Relaxed structures from a DFT study of interstitial H in amorphous In-Ga oxide (In:Ga = 2:1)

They can include metastable forms and reference structures, such as a clean host or a free molecule. Learned potentials proposed many of the starting structures, and made any amorphous part.

A periodic cell (Ga24HIn48O108, charge -1), relaxed in r2SCAN:
181
Lattice="13.2038 0 0 0 13.2038 0 0 0 13.2038" pbc="T T T"
In 4.065 5.521 0.047
O 11.008 2.964 0.132
O 8.33 7.424 0.066
In 7.197 9.08 0.116
In 2.178 1.548 0.21
O 0.116 5.649 0.171
In 7.626 5.411 0.311
In 5.34 2.431 0.409
O 8.808 0.628 0.505
O 10.129 5.586 0.611
Ga 4.665 10.857 0.583
O 2.874 10.369 0.718
O 5.726 4.4 0.774
In 10.257 7.633 0.826
In 12.421 10.163 0.939
Ga 12.422 1.865 0.986
O 8.357 3.571 1.096
In 10.379 12.562 1.108
O 12.173 8.158 1.21
Ga 1.889 11.886 1.21
Ga 2.842 8.613 1.287
O 3.438 2.692 1.454
O 6.147 0.908 1.614
H 0.689 1.266 1.599
In 0.062 6.54 1.995
O 6.682 6.486 1.986
O 2.754 0.053 2.125
O 3.756 5.362 2.126
In 10.127 4.15 2.186
O 7.316 9.299 2.266
O 0.609 11.115 2.255
O 11.074 10.896 2.408
O 5.114 11.148 2.357
O 11.581 0.501 2.479
O 1.459 8.103 2.465
O 11.946 2.988 2.605
O 4.114 8.393 2.613
O 8.742 12.336 2.622
In 8.014 1.069 2.657
Ga 5.604 5.185 2.741
Ga 2.794 3.782 2.829
O 9.637 8.173 2.831
O 11.692 5.592 2.949
In 4.786 13.086 2.93
Ga 7.923 7.397 3.001
In 9.097 10.332 2.952
O 1.442 5.268 3.206
O 9.397 2.384 3.479
O 8.857 5.678 3.461
O 1.507 2.61 3.565
O 6.679 3.949 3.628
In 3.042 6.828 3.602
In 12.407 12.107 3.632
Ga 2.061 0.894 3.743
In 5.566 9.526 3.688
Ga 11.069 1.664 3.871
In 13.132 3.997 4.116
O 6.358 0.635 4.233
In 0.873 9.294 4.156
O 3.935 3.432 4.311
O 4.842 6.026 4.309
In 10.64 6.516 4.524
O 3.586 0.259 4.634
O 7.058 8.042 4.572
O 0.824 13.153 4.73
In 5.753 2.54 4.864
Ga 8.046 4.588 4.867
O 12.361 7.954 4.872
O 12.624 10.521 4.927
O 11.211 0.022 5.036
O 2.483 10.3 5.035
O 9.694 10.389 4.968
O 6.676 10.927 4.998
O 1.99 7.675 5.218
O 12.016 2.526 5.301
O 12.186 5.306 5.534
Ga 5.718 6.937 5.636
O 4.797 8.577 5.639
Ga 11.249 9.343 5.556
Ga 6.843 12.651 5.644
O 9.602 5.013 5.807
O 8.439 0.327 5.946
O 7.52 3.04 5.946
In 7.965 9.455 5.927
O 9.819 7.936 6.001
O 1.444 4.578 6.072
O 7.137 5.794 6.139
In 2.463 12.145 6.101
In 3.464 4.277 6.161
In 0.451 6.601 6.171
In 12.712 0.718 6.41
Ga 3.152 9.056 6.363
In 9.989 12.149 6.362
In 11.101 3.916 6.811
O 4.926 2.843 6.852
O 4.671 5.813 6.959
Ga 8.339 1.836 7.155
O 11.215 10.215 7.211
O 8.47 11.041 7.338
O 5.966 13.08 7.253
O 3.079 0.509 7.424
In 8.885 6.558 7.421
O 3.31 10.637 7.434
O 0.737 12.342 7.434
O 0.674 1.936 7.596
O 10.097 2.252 7.552
Ga 4.709 1.168 7.72
Ga 1.044 3.717 7.763
In 6.263 4.482 7.754
O 2.623 7.968 7.822
O 7.711 8.437 7.772
O 11.305 12.948 7.879
O 13.142 7.219 8.04
O 12.645 4.369 8.202
O 2.687 4.294 8.441
O 10.154 5.103 8.366
In 9.694 9.572 8.52
O 7.489 3.032 8.584
In 12.538 11.255 8.579
O 8.298 0.549 8.71
In 3.739 6.369 8.757
In 7.197 11.929 8.839
In 1.568 0.497 8.918
O 7.498 5.785 8.915
Ga 1.21 8.071 9.12
O 5.719 10.418 9.085
Ga 3.892 10.695 9.135
O 10.114 7.647 9.171
In 10.335 1.094 9.302
In 11.861 5.999 9.332
Ga 6.782 8.862 9.377
O 4.889 1.698 9.521
O 5.277 7.668 9.629
O 0.621 9.783 9.564
O 5.066 4.853 9.673
In 8.87 4.408 9.871
O 8.237 10.309 9.915
O 11.098 10.389 9.947
O 3.089 12.325 9.908
In 7.098 1.7 10.13
O 1.802 2.161 10.205
In 3.576 3.369 10.284
O 2.449 7.089 10.278
O 0.164 12.455 10.317
O 12.089 1.662 10.414
Ga 6.388 6.153 10.545
O 13.041 7.264 10.646
O 9.183 2.486 10.656
O 3.259 9.882 10.674
O 6.505 12.882 10.667
O 7.588 7.802 10.752
O 12.968 4.569 10.884
Ga 9.392 7.377 10.917
O 10.251 12.907 10.913
Ga 0.226 2.78 10.971
O 10.309 5.701 11.004
In 4.447 0.131 11.094
In 12.255 9.1 11.115
In 1.624 11.141 11.22
Ga 12.022 0.056 11.409
In 9.582 10.939 11.422
O 7.535 4.919 11.475
In 4.102 8.178 11.458
In 1.262 6.021 11.699
O 2.844 4.613 11.853
O 10.381 8.535 11.98
O 3.904 1.879 12.106
O 5.386 6.623 12.106
O 6.87 1.835 12.228
O 0.409 9.954 12.439
In 11.59 4.815 12.521
In 9.035 2.434 12.719
O 0.485 2.557 12.788
O 1.914 12.681 12.756
O 5.24 9.382 12.897
O 7.978 10.989 12.86
O 4.996 12.426 12.941
In 7.071 12.897 12.872
O 10.928 11.03 12.963
O 2.827 7.388 13.108
O 12.02 0.285 13.195

A periodic cell (Ga24HIn48O108, charge -1), relaxed in HSE06:
181
Lattice="13.2038 0 0 0 13.2038 0 0 0 13.2038" pbc="T T T"
O 11.01 2.981 0.094
In 4.064 5.533 0.051
O 0.124 5.675 0.147
O 8.321 7.453 0.085
In 2.174 1.552 0.214
In 7.206 9.116 0.157
In 7.596 5.446 0.29
In 5.33 2.436 0.416
O 8.792 0.635 0.5
O 10.187 5.62 0.613
Ga 4.665 10.869 0.595
O 2.879 10.377 0.743
O 5.718 4.405 0.766
In 10.26 7.652 0.811
In 12.406 10.171 0.928
Ga 12.407 1.873 0.957
O 8.382 3.644 1.053
In 10.369 12.571 1.109
O 12.17 8.174 1.219
Ga 1.883 11.898 1.2
Ga 2.842 8.623 1.313
O 3.423 2.706 1.445
H 0.681 1.276 1.586
O 6.121 0.943 1.655
In 0.055 6.539 1.977
O 6.7 6.485 1.999
O 2.748 0.058 2.127
O 3.764 5.363 2.129
In 10.124 4.175 2.169
O 0.577 11.152 2.207
O 7.313 9.327 2.286
O 11.058 10.906 2.396
O 5.102 11.157 2.372
O 11.581 0.49 2.475
O 1.453 8.092 2.482
O 11.917 2.989 2.579
O 4.099 8.404 2.648
O 8.727 12.318 2.6
In 7.993 1.026 2.666
Ga 5.605 5.198 2.746
Ga 2.794 3.772 2.84
O 9.627 8.188 2.802
In 4.771 13.087 2.947
O 11.71 5.593 2.96
Ga 7.939 7.396 3.013
In 9.11 10.329 2.962
O 1.439 5.241 3.184
O 9.38 2.351 3.427
O 8.881 5.683 3.481
O 1.511 2.594 3.581
O 6.681 3.977 3.645
In 3.036 6.813 3.6
In 12.399 12.089 3.622
Ga 2.038 0.869 3.748
In 5.576 9.528 3.689
Ga 11.049 1.649 3.849
In 13.118 3.971 4.082
In 0.857 9.226 4.209
O 6.329 0.637 4.26
O 3.945 3.429 4.32
O 4.836 6.034 4.308
In 10.662 6.487 4.549
O 3.548 0.201 4.635
O 7.061 8.049 4.575
O 0.8 13.133 4.731
In 5.774 2.561 4.865
Ga 8.048 4.606 4.883
O 12.358 7.919 4.929
O 12.589 10.471 4.867
O 11.202 0 5.029
O 9.672 10.377 4.978
O 6.656 10.928 5.026
O 2.423 10.266 5.101
O 1.985 7.62 5.222
O 11.992 2.506 5.277
O 12.204 5.257 5.526
Ga 5.715 6.935 5.632
O 4.803 8.576 5.647
Ga 11.23 9.324 5.565
Ga 6.825 12.653 5.666
O 9.61 5.016 5.825
O 7.534 3.042 5.941
In 7.95 9.464 5.935
O 8.426 0.321 5.964
O 9.819 7.919 5.991
O 1.469 4.562 6.085
O 7.135 5.8 6.148
In 2.458 12.13 6.121
In 3.476 4.268 6.171
In 0.458 6.549 6.175
In 12.704 0.707 6.392
Ga 3.173 9.06 6.391
In 9.981 12.148 6.359
O 4.936 2.839 6.849
In 11.102 3.902 6.813
O 4.672 5.802 6.965
Ga 8.335 1.839 7.162
O 11.216 10.214 7.209
O 8.476 11.046 7.345
O 5.966 13.087 7.278
O 3.086 0.498 7.435
In 8.896 6.563 7.427
O 3.348 10.645 7.449
O 0.735 12.337 7.439
O 0.674 1.919 7.574
O 10.088 2.26 7.566
Ga 4.708 1.174 7.734
Ga 1.051 3.696 7.758
In 6.263 4.491 7.766
O 2.644 7.971 7.832
O 7.723 8.447 7.77
O 11.302 12.947 7.865
O 13.182 7.166 8.043
O 12.648 4.344 8.194
O 2.687 4.286 8.446
O 10.164 5.104 8.371
In 9.701 9.582 8.518
O 7.474 3.031 8.585
In 12.535 11.258 8.577
O 8.295 0.557 8.724
In 3.754 6.379 8.764
In 7.208 11.934 8.848
In 1.57 0.497 8.907
O 7.51 5.778 8.905
O 10.124 7.656 9.145
Ga 1.22 8.063 9.115
O 5.739 10.426 9.11
Ga 3.912 10.706 9.154
In 10.331 1.091 9.296
In 11.878 5.976 9.324
Ga 6.798 8.866 9.378
O 4.882 1.716 9.532
O 0.619 9.772 9.547
O 5.286 7.677 9.641
O 5.065 4.865 9.668
In 8.874 4.412 9.869
O 8.259 10.319 9.911
O 11.111 10.381 9.943
O 3.104 12.33 9.925
In 7.096 1.71 10.134
O 1.795 2.17 10.178
In 3.568 3.379 10.277
O 2.458 7.091 10.28
O 0.173 12.457 10.309
O 12.086 1.659 10.397
Ga 6.395 6.168 10.54
O 13.046 7.256 10.633
O 9.165 2.495 10.664
O 7.613 7.793 10.726
O 3.26 9.886 10.682
O 6.496 12.902 10.659
O 12.974 4.565 10.882
Ga 9.415 7.379 10.886
O 10.266 12.896 10.885
Ga 0.221 2.773 10.957
O 10.319 5.701 10.989
In 4.447 0.147 11.107
In 12.268 9.088 11.095
In 1.624 11.147 11.214
Ga 12.023 0.061 11.395
In 9.597 10.942 11.414
O 7.544 4.946 11.465
In 4.112 8.191 11.476
In 1.266 6.01 11.677
O 2.859 4.63 11.846
O 10.402 8.52 11.964
O 3.897 1.88 12.116
O 5.382 6.625 12.103
O 6.857 1.835 12.232
O 0.38 9.986 12.415
In 11.597 4.832 12.51
In 9.03 2.445 12.726
O 1.931 12.686 12.748
O 0.488 2.543 12.767
O 7.973 10.999 12.828
In 7.079 12.9 12.84
O 5.254 9.394 12.917
O 5.021 12.426 12.94
O 10.897 11.033 12.978
O 2.854 7.408 13.127
O 11.989 0.298 13.178

A periodic cell (Ga24HIn48O108, charge -1), relaxed in r2SCAN:
181
Lattice="13.2038 0 0 0 13.2038 0 0 0 13.2038" pbc="T T T"
In 4.036 5.483 0.002
O 8.414 7.516 0.023
O 13.198 5.781 0.141
O 11.014 3.141 0.234
In 7.631 5.503 0.239
In 7.236 9.128 0.168
O 8.966 0.57 0.536
O 9.847 5.489 0.464
In 6.072 2.577 0.627
Ga 4.7 10.862 0.637
O 2.909 10.324 0.682
In 12.483 10.112 0.773
O 5.735 4.584 0.857
Ga 12.377 2.046 1.035
O 8.193 3.435 0.99
In 10.246 7.446 1.066
In 10.556 12.624 1.114
O 12.087 8.201 1.266
Ga 2.868 8.574 1.274
Ga 1.818 11.681 1.299
O 6.492 0.699 1.526
O 6.668 6.635 1.928
O 2.471 0.066 1.951
O 4.326 2.187 1.955
In 13.188 6.584 2.028
In 10.037 4.154 2.141
O 3.569 5.114 2.115
O 11.096 10.89 2.216
O 7.262 9.443 2.297
O 1.463 8.111 2.409
O 0.58 10.888 2.362
O 4.951 11.274 2.422
O 11.946 0.591 2.497
O 12.038 3.126 2.641
O 11.3 5.89 2.616
O 4.107 8.361 2.624
In 4.755 0.15 2.702
Ga 5.632 5.282 2.69
In 8.125 0.998 2.784
Ga 3.231 3.4 2.797
O 9.079 12.427 2.829
O 9.54 8.241 2.91
In 9.109 10.385 2.925
Ga 7.83 7.487 3.05
O 1.612 2.571 3.197
O 9.535 2.396 3.409
O 8.719 5.716 3.433
O 1.135 5.602 3.492
O 6.616 3.978 3.619
In 2.946 6.769 3.575
In 12.387 12.048 3.648
Ga 2.002 0.821 3.651
In 5.461 9.633 3.718
Ga 11.205 1.687 3.868
In 0.874 9.324 4.093
O 6.33 0.693 4.2
In 0.158 3.881 4.189
O 4.814 6.075 4.193
O 3.545 0.24 4.485
O 3.87 3.392 4.527
In 10.553 6.53 4.472
O 6.985 8.106 4.597
O 0.797 13.18 4.732
O 12.289 7.945 4.779
In 5.733 2.563 4.905
Ga 7.965 4.642 4.853
O 12.601 10.496 4.943
O 11.208 0.037 4.998
O 2.462 10.358 5.01
O 9.685 10.409 4.952
O 6.643 10.983 5.007
O 1.975 7.741 5.216
O 12.141 2.488 5.321
O 12.11 5.243 5.337
Ga 11.217 9.326 5.546
Ga 5.624 6.963 5.587
O 4.75 8.618 5.634
Ga 6.781 12.712 5.629
O 9.542 5.042 5.753
O 8.402 0.376 5.921
In 7.926 9.518 5.917
O 7.51 3.078 5.954
In 0.387 6.566 5.951
O 9.78 7.945 5.983
O 1.339 4.426 6.082
O 7.059 5.837 6.117
In 2.487 12.2 6.083
Ga 3.108 9.118 6.337
In 9.956 12.188 6.324
In 3.368 4.188 6.359
In 12.715 0.695 6.456
In 11.045 3.947 6.733
O 4.949 2.855 6.947
O 4.586 5.822 6.899
Ga 8.347 1.861 7.175
O 11.192 10.216 7.185
O 8.455 11.094 7.333
O 5.947 13.125 7.265
O 3.033 0.602 7.411
In 8.801 6.617 7.383
O 3.323 10.7 7.414
O 0.754 12.352 7.429
O 10.123 2.265 7.526
In 6.25 4.504 7.735
Ga 4.685 1.176 7.791
O 0.557 1.908 7.793
Ga 0.908 3.691 7.839
O 2.652 8.04 7.815
O 7.708 8.501 7.774
O 13.151 7.198 7.865
O 11.288 12.953 7.856
O 12.526 4.418 8.18
O 10.064 5.164 8.285
O 2.584 4.248 8.456
In 9.664 9.631 8.503
In 12.541 11.244 8.527
O 7.497 3.072 8.606
O 8.328 0.592 8.717
In 3.778 6.497 8.721
O 7.457 5.83 8.883
In 7.198 11.978 8.86
In 1.567 0.466 9.007
Ga 1.189 8.012 9.017
O 5.724 10.464 9.061
Ga 3.901 10.758 9.129
In 11.747 6.118 9.162
O 10.118 7.725 9.195
In 10.431 1.137 9.332
Ga 6.79 8.933 9.393
O 0.584 9.707 9.484
O 4.859 1.728 9.582
O 5.025 4.938 9.59
O 5.287 7.732 9.629
In 8.852 4.464 9.857
O 8.231 10.353 9.941
O 11.106 10.415 9.892
O 3.096 12.333 9.938
In 7.119 1.708 10.123
In 3.596 3.469 10.25
O 2.415 7.076 10.241
O 0.156 12.348 10.304
O 1.891 2.071 10.45
Ga 6.378 6.203 10.507
O 12.99 7.162 10.51
O 12.196 1.525 10.55
O 9.348 2.584 10.619
O 3.27 9.864 10.635
O 7.58 7.835 10.744
O 6.442 12.912 10.665
O 10.293 5.799 10.948
O 10.189 12.93 10.902
O 12.996 4.406 11.01
Ga 9.384 7.488 10.981
In 12.229 9.02 10.986
In 4.404 0.25 11.224
Ga 0.267 2.654 11.221
In 1.562 10.963 11.185
O 7.487 4.942 11.432
In 9.673 10.912 11.435
In 4.103 8.193 11.473
Ga 11.99 13.031 11.514
In 1.2 6.012 11.661
O 2.745 4.611 11.86
O 10.382 8.703 11.984
O 4.638 2.715 12.134
O 5.359 6.607 12.069
O 7.151 1.745 12.188
In 11.513 4.931 12.444
O 0.485 9.567 12.359
H 3.815 2.785 12.639
In 9.223 2.31 12.671
O 11.372 11.344 12.663
O 5.284 9.402 12.911
O 1.265 12.285 12.862
In 7.187 12.855 12.858
In 2.247 0.98 12.97
O 8.184 10.984 12.964
O 5.088 12.408 12.988
O 0.671 2.376 13.113
O 2.867 7.346 13.107
O 11.875 0.595 13.185

A periodic cell (Ga24HIn48O108, charge -1), relaxed in HSE06:
181
Lattice="13.2038 0 0 0 13.2038 0 0 0 13.2038" pbc="T T T"
O 13.183 5.799 0.114
O 8.42 7.539 0.071
O 11.01 3.14 0.215
In 7.637 5.523 0.248
In 7.258 9.156 0.203
O 8.967 0.57 0.504
O 9.853 5.49 0.47
In 6.063 2.595 0.626
O 2.922 10.321 0.714
Ga 4.706 10.863 0.651
In 12.453 10.102 0.767
O 5.751 4.603 0.872
Ga 12.373 2.038 1.011
O 8.196 3.451 0.983
In 10.236 7.423 1.116
In 10.547 12.626 1.099
O 12.07 8.19 1.25
Ga 2.875 8.572 1.296
Ga 1.808 11.678 1.278
O 6.496 0.722 1.529
O 2.455 0.065 1.932
O 4.336 2.181 1.974
O 6.688 6.636 1.958
In 13.185 6.575 2.005
In 10.049 4.145 2.129
O 3.585 5.097 2.117
O 11.076 10.897 2.203
O 7.274 9.469 2.32
O 0.559 10.891 2.326
O 1.452 8.105 2.412
O 4.966 11.286 2.431
O 11.933 0.577 2.486
O 12.047 3.112 2.621
O 11.3 5.887 2.623
In 4.767 0.156 2.718
Ga 5.634 5.292 2.7
O 4.091 8.371 2.661
In 8.125 0.991 2.773
Ga 3.247 3.393 2.822
O 9.057 12.423 2.794
O 9.538 8.25 2.927
In 9.118 10.39 2.943
Ga 7.842 7.484 3.082
O 1.633 2.564 3.228
O 9.543 2.379 3.373
O 1.133 5.575 3.439
O 8.737 5.724 3.461
Ga 1.997 0.799 3.639
O 6.62 4.004 3.646
In 2.93 6.754 3.573
In 12.384 12.041 3.63
In 5.473 9.636 3.721
Ga 11.208 1.675 3.853
In 0.86 9.297 4.1
O 6.331 0.708 4.214
In 0.159 3.874 4.178
O 4.797 6.082 4.196
O 3.526 0.196 4.47
O 3.893 3.388 4.549
In 10.565 6.513 4.491
O 6.981 8.117 4.612
O 0.787 13.167 4.72
O 12.278 7.923 4.813
In 5.759 2.583 4.92
Ga 7.969 4.661 4.878
O 12.565 10.463 4.881
O 11.209 0.023 4.989
O 2.405 10.34 5.05
O 9.662 10.408 4.966
O 6.628 10.988 5.033
O 1.955 7.71 5.205
O 12.132 2.48 5.304
O 12.121 5.223 5.334
Ga 11.198 9.316 5.548
Ga 5.613 6.961 5.588
O 4.744 8.618 5.631
Ga 6.777 12.721 5.643
O 9.55 5.049 5.775
O 8.4 0.373 5.943
In 7.912 9.53 5.931
O 7.528 3.081 5.961
In 0.38 6.551 5.963
O 9.775 7.938 5.984
O 1.356 4.428 6.071
O 7.052 5.842 6.135
In 2.484 12.188 6.092
Ga 3.109 9.116 6.342
In 9.956 12.192 6.324
In 12.715 0.685 6.439
In 3.379 4.188 6.371
In 11.043 3.942 6.74
O 4.583 5.822 6.913
O 4.962 2.859 6.955
Ga 8.346 1.866 7.19
O 11.197 10.222 7.177
O 8.464 11.1 7.341
O 5.953 13.139 7.277
O 3.046 0.583 7.415
In 8.807 6.625 7.397
O 3.341 10.696 7.417
O 0.752 12.35 7.425
O 10.116 2.277 7.548
Ga 4.686 1.184 7.803
O 0.563 1.895 7.762
Ga 0.911 3.677 7.817
In 6.243 4.514 7.757
O 2.654 8.034 7.807
O 7.712 8.509 7.775
O 11.289 12.96 7.839
O 13.162 7.177 7.87
O 12.533 4.416 8.162
O 10.066 5.163 8.298
O 2.584 4.213 8.443
In 9.675 9.639 8.495
In 12.538 11.253 8.523
O 7.481 3.076 8.621
O 8.321 0.602 8.732
In 3.798 6.526 8.732
O 7.462 5.827 8.888
In 7.208 11.983 8.867
In 1.574 0.467 8.992
Ga 1.192 8.009 9.009
O 5.736 10.474 9.078
Ga 3.911 10.752 9.133
In 11.75 6.111 9.151
O 10.115 7.724 9.16
In 10.424 1.136 9.334
Ga 6.804 8.942 9.398
O 0.582 9.701 9.473
O 4.847 1.735 9.597
O 5.014 4.952 9.588
O 5.294 7.748 9.647
In 8.85 4.465 9.862
O 8.246 10.357 9.929
O 11.117 10.409 9.875
O 3.1 12.323 9.934
In 7.106 1.712 10.128
O 2.404 7.075 10.229
In 3.586 3.478 10.252
O 0.159 12.347 10.292
O 1.877 2.076 10.421
O 12.186 1.52 10.543
Ga 6.385 6.215 10.516
O 12.974 7.157 10.502
O 9.334 2.589 10.629
O 3.272 9.857 10.64
O 7.595 7.832 10.739
O 6.439 12.925 10.658
O 10.296 5.805 10.941
Ga 9.399 7.492 10.944
O 10.205 12.908 10.872
O 12.984 4.392 11.017
In 12.23 9.017 10.971
In 4.401 0.227 11.219
Ga 0.264 2.642 11.211
In 1.556 10.954 11.164
O 7.505 4.972 11.443
In 9.681 10.903 11.424
In 4.113 8.202 11.501
Ga 11.987 13.03 11.501
In 1.181 6 11.634
O 2.731 4.637 11.845
O 10.373 8.718 11.934
O 5.344 6.599 12.059
O 7.131 1.752 12.19
O 4.644 2.839 12.157
O 0.454 9.596 12.346
In 11.505 4.935 12.435
H 3.813 2.8 12.641
In 9.2 2.327 12.674
O 11.352 11.341 12.669
O 1.314 12.281 12.828
O 5.306 9.397 12.943
O 8.173 10.997 12.931
In 7.184 12.866 12.854
In 2.27 0.971 12.954
O 5.112 12.385 12.976
O 0.678 2.342 13.096
O 2.9 7.352 13.127
O 11.881 0.578 13.179
In 4.041 5.462 13.195

A periodic cell (Ga24HIn48O108, charge -1), relaxed in r2SCAN:
181
Lattice="13.2038 0 0 0 13.2038 0 0 0 13.2038" pbc="T T T"
O 11.103 2.911 0.031
In 1.843 1.643 0.059
In 3.948 5.415 0.078
O 8.282 7.365 0.062
In 7.18 9.058 0.119
In 7.463 5.4 0.282
O 0.249 5.476 0.283
O 8.931 0.586 0.414
In 5.42 2.336 0.461
Ga 4.65 10.88 0.619
O 5.644 4.351 0.741
O 10.278 5.615 0.669
O 2.858 10.385 0.693
H 1.542 4.19 0.808
In 10.204 7.659 0.777
O 2.369 3.667 0.904
In 12.47 10.107 0.936
Ga 12.419 1.867 0.988
O 8.402 3.644 1.03
O 12.164 8.092 1.053
Ga 1.851 11.915 1.115
In 10.479 12.552 1.052
Ga 2.806 8.641 1.299
O 6.392 0.694 1.48
O 2.474 0.209 1.99
O 6.648 6.501 2.003
In 13.189 6.569 2.036
O 4.295 2.189 2.236
In 10.091 4.208 2.235
O 3.774 5.317 2.229
O 0.62 11.123 2.224
O 7.262 9.353 2.263
O 11.767 0.541 2.399
O 1.383 8.204 2.428
O 11.113 10.87 2.376
O 4.986 11.268 2.395
O 11.959 3.023 2.579
O 4.063 8.411 2.643
O 8.924 12.358 2.641
In 8.053 1 2.699
Ga 3.034 3.528 2.724
In 4.698 0.115 2.763
Ga 5.572 5.252 2.823
O 9.599 8.212 2.76
In 9.101 10.337 2.919
Ga 7.901 7.419 3.005
O 11.659 5.56 3.067
O 9.442 2.362 3.417
O 1.516 2.639 3.436
O 1.271 5.55 3.375
O 8.839 5.72 3.507
O 6.658 4.011 3.645
In 2.988 6.816 3.607
In 12.417 12.085 3.608
Ga 1.997 0.906 3.715
In 5.507 9.619 3.685
Ga 11.13 1.683 3.815
In 13.17 4.046 4.107
In 0.921 9.359 4.136
O 6.313 0.676 4.177
O 3.863 3.505 4.437
O 4.806 6.089 4.392
O 3.517 0.238 4.551
In 10.627 6.48 4.619
O 7.052 8.08 4.569
O 0.775 13.175 4.718
In 5.675 2.568 4.804
Ga 7.996 4.619 4.899
O 12.347 7.943 4.869
O 9.69 10.378 4.949
O 12.627 10.516 4.923
O 11.185 0.04 4.951
O 2.521 10.36 5.014
O 6.674 10.967 4.984
O 2.01 7.771 5.242
O 12.055 2.539 5.281
Ga 11.245 9.338 5.542
Ga 6.76 12.705 5.598
O 12.178 5.285 5.7
Ga 5.724 7.021 5.67
O 4.835 8.676 5.67
O 8.389 0.338 5.899
O 7.478 3.036 5.905
O 9.568 4.981 5.854
In 7.93 9.486 5.926
O 1.449 4.628 6.023
O 9.81 7.928 6.011
In 0.461 6.661 6.11
In 2.49 12.193 6.071
In 3.513 4.434 6.196
O 7.126 5.831 6.16
In 9.94 12.166 6.278
In 12.696 0.69 6.376
Ga 3.168 9.113 6.359
In 11.083 3.866 6.825
O 4.936 2.907 6.878
O 4.697 5.934 7.029
Ga 8.281 1.845 7.115
O 11.226 10.163 7.207
O 5.93 13.131 7.235
O 8.479 11.053 7.332
O 3.077 0.567 7.398
In 8.892 6.56 7.442
O 3.29 10.686 7.439
O 0.739 12.347 7.405
O 10.058 2.22 7.512
O 0.673 1.918 7.566
Ga 1.1 3.697 7.588
Ga 4.698 1.239 7.731
In 6.256 4.514 7.771
O 2.647 8.016 7.82
O 7.699 8.447 7.773
O 11.27 12.926 7.8
O 0.025 7.067 8.089
O 2.683 4.304 8.379
O 10.241 5.074 8.387
O 12.726 4.086 8.46
In 9.677 9.58 8.508
In 12.523 11.254 8.531
O 7.473 3.034 8.572
O 8.24 0.552 8.678
In 3.725 6.414 8.817
In 7.163 11.934 8.826
In 1.597 0.474 8.903
O 7.536 5.788 8.923
O 5.715 10.411 9.041
Ga 1.237 8.11 9.078
Ga 3.9 10.714 9.132
O 10.095 7.636 9.16
In 10.249 1.029 9.252
In 11.843 6.037 9.383
Ga 6.774 8.869 9.384
O 0.589 9.777 9.537
O 4.813 1.735 9.566
O 5.058 4.873 9.654
O 5.264 7.681 9.684
In 8.868 4.399 9.879
O 8.221 10.319 9.909
O 11.089 10.393 9.919
O 3.099 12.349 9.892
Ga 13.171 3.027 10.033
In 7.057 1.714 10.128
O 1.653 2.217 10.196
O 0.162 12.472 10.245
O 11.995 1.688 10.297
In 3.512 3.388 10.253
O 2.394 7.175 10.285
O 9.164 2.471 10.634
Ga 6.345 6.151 10.57
O 6.448 12.902 10.648
O 12.939 7.26 10.748
O 3.276 9.886 10.664
O 7.557 7.804 10.764
Ga 9.351 7.364 10.909
O 10.276 12.886 10.882
O 12.958 4.588 10.965
O 10.275 5.698 11.031
In 12.217 9.132 11.132
In 4.376 0.165 11.178
In 1.617 11.119 11.174
Ga 12.047 0.094 11.331
In 9.588 10.919 11.423
O 7.499 4.91 11.452
In 4.089 8.178 11.519
O 2.842 4.766 11.648
In 1.237 6.113 11.74
O 10.293 8.58 11.948
O 6.89 1.837 12.217
O 3.795 1.907 12.241
O 5.338 6.575 12.16
O 0.439 9.917 12.416
In 11.622 4.816 12.556
O 1.923 12.656 12.636
In 9.073 2.426 12.706
O 5.22 9.386 12.941
O 8.003 10.954 12.865
O 11.008 11.003 12.918
O 5 12.418 12.937
In 7.114 12.875 12.86
O 12.123 0.28 13.12
O 2.788 7.37 13.142
